Relaxed crystal structures

GaTaO4 (Pbcn), relaxed in r2SCAN:
{"group": "Pbcn", "cell": {"a": 4.505, "b": 11.585, "c": 4.851}, "sites": [["Ga", "4c", 0, 0.0667, 0.25], ["Ta", "4c", 0, 0.3297, 0.25], ["O", "8d", 0.2298, 0.191, 0.0752], ["O", "8d", 0.2411, 0.0599, 0.5819]]}
